Relaxed structures: In0.4375Ga0.5625Sb/In0.125Al0.875Sb on InAs(001)

Each layer is strained to the substrate's lattice, and an alloy is one quasirandom cell.

Bulk In0.4375Ga0.5625Sb, strained in its (001) plane (9 Ga, 7 In and 16 Sb atoms), relaxed in r2SCAN+rVV10:
32
Lattice="8.6069 0 0 0 8.6069 0 0 0 12.977" pbc="T T T"
Ga 4.343 4.337 0.872
In 8.573 4.344 0.86
Ga 4.346 8.565 0.878
In 8.575 8.566 0.855
Sb 2.249 4.402 2.437
Sb 6.36 4.304 2.544
Sb 2.237 8.502 2.457
Sb 6.379 0 2.565
In 2.194 2.161 4.081
Ga 6.402 2.166 4.087
Ga 2.202 6.438 4.079
Ga 6.414 6.442 4.08
Sb 0.002 6.381 5.549
Sb 8.503 2.242 5.655
Sb 4.31 6.453 5.671
Sb 4.399 2.146 5.779
Ga 4.332 4.336 7.244
Ga 8.561 4.349 7.238
Ga 4.347 8.568 7.249
In 8.571 8.58 7.256
Sb 2.155 4.307 8.716
Sb 2.261 0.004 8.811
Sb 6.432 4.401 8.836
Sb 6.351 8.51 8.93
In 2.226 2.181 10.517
In 6.392 2.176 10.525
In 2.209 6.432 10.515
Ga 6.385 6.43 10.517
Sb 8.503 6.452 12.039
Sb 0.009 2.155 12.158
Sb 4.399 6.438 12.255
Sb 4.308 2.158 12.377

A superlattice of the two layers (20 Al, 14 Ga, 14 In and 48 Sb atoms), relaxed in r2SCAN:
96
Lattice="8.6069 0 0 0 8.6069 0 0 0 38.4474" pbc="T T T"
Ga 4.307 4.338 0.873
In 8.593 4.345 0.869
Ga 4.308 8.568 0.883
In 8.594 8.565 0.865
Sb 6.368 0.001 2.541
Sb 6.351 4.305 2.518
Sb 2.245 4.4 2.473
Sb 2.231 8.502 2.493
In 2.188 2.16 4.106
Ga 6.392 2.168 4.076
Ga 2.2 6.437 4.102
Ga 6.409 6.442 4.066
Sb 8.597 6.384 5.553
Sb 8.487 2.241 5.659
Sb 4.317 6.452 5.677
Sb 4.402 2.145 5.787
Ga 8.554 4.35 7.237
Ga 4.334 4.335 7.251
Ga 4.352 8.566 7.257
In 8.567 8.58 7.264
Sb 2.151 4.308 8.718
Sb 2.261 0.004 8.815
Sb 6.432 4.4 8.842
Sb 6.351 8.509 8.939
In 2.231 2.184 10.522
In 6.394 2.177 10.529
In 2.208 6.431 10.519
Ga 6.383 6.428 10.521
Sb 8.498 6.451 12.044
Sb 0.009 2.152 12.163
Sb 4.401 6.437 12.258
Sb 4.316 2.159 12.38
In 8.566 4.343 13.84
In 8.568 8.564 13.837
Ga 4.352 4.337 13.855
Ga 4.354 8.565 13.856
Sb 2.251 4.401 15.402
Sb 2.242 8.498 15.419
Sb 6.36 4.305 15.543
Sb 6.374 8.603 15.56
In 2.198 2.156 17.033
Ga 2.207 6.438 17.036
Ga 6.391 2.162 17.088
Ga 6.407 6.442 17.088
Sb 0.027 6.376 18.518
Sb 8.525 2.234 18.621
Sb 4.281 6.453 18.67
Sb 4.37 2.148 18.776
Al 0.01 4.34 20.216
In 0.015 8.575 20.22
Al 4.296 4.334 20.27
Al 4.294 8.572 20.271
Sb 2.139 4.308 21.835
Sb 6.471 4.414 21.775
Sb 2.223 0 21.918
Sb 6.387 8.5 21.857
Al 2.158 2.172 23.439
In 6.454 2.173 23.428
Al 2.157 6.439 23.444
Al 6.452 6.436 23.473
Sb 4.298 6.444 25.025
Sb 0.008 6.454 25.018
Sb 0.083 2.154 25.078
Sb 4.225 2.161 25.086
Al 0.014 4.318 26.605
Al 4.293 4.317 26.604
Al 0.014 8.594 26.604
Al 4.292 8.593 26.604
Sb 6.449 4.305 28.145
Sb 6.458 0.001 28.161
Sb 2.162 4.313 28.164
Sb 2.152 8.6 28.18
Al 2.165 2.164 29.721
Al 6.446 2.163 29.722
Al 2.164 6.446 29.721
Al 6.445 6.446 29.721
Sb 0.012 6.375 31.244
Sb 0.005 2.234 31.257
Sb 4.302 2.152 31.302
Sb 4.293 6.457 31.29
Al 0.025 4.313 32.899
Al 4.288 4.312 32.855
In 0.027 8.601 32.908
Al 4.284 8.601 32.856
Sb 6.436 4.375 34.392
Sb 2.184 4.301 34.485
Sb 6.347 8.535 34.474
Sb 2.269 0.007 34.567
Al 2.221 2.172 36.099
In 6.398 2.173 36.098
Al 2.21 6.438 36.084
Al 6.398 6.434 36.051
Sb 8.589 6.453 37.506
Sb 0.091 2.154 37.631
Sb 4.323 6.443 37.722
Sb 4.225 2.159 37.843
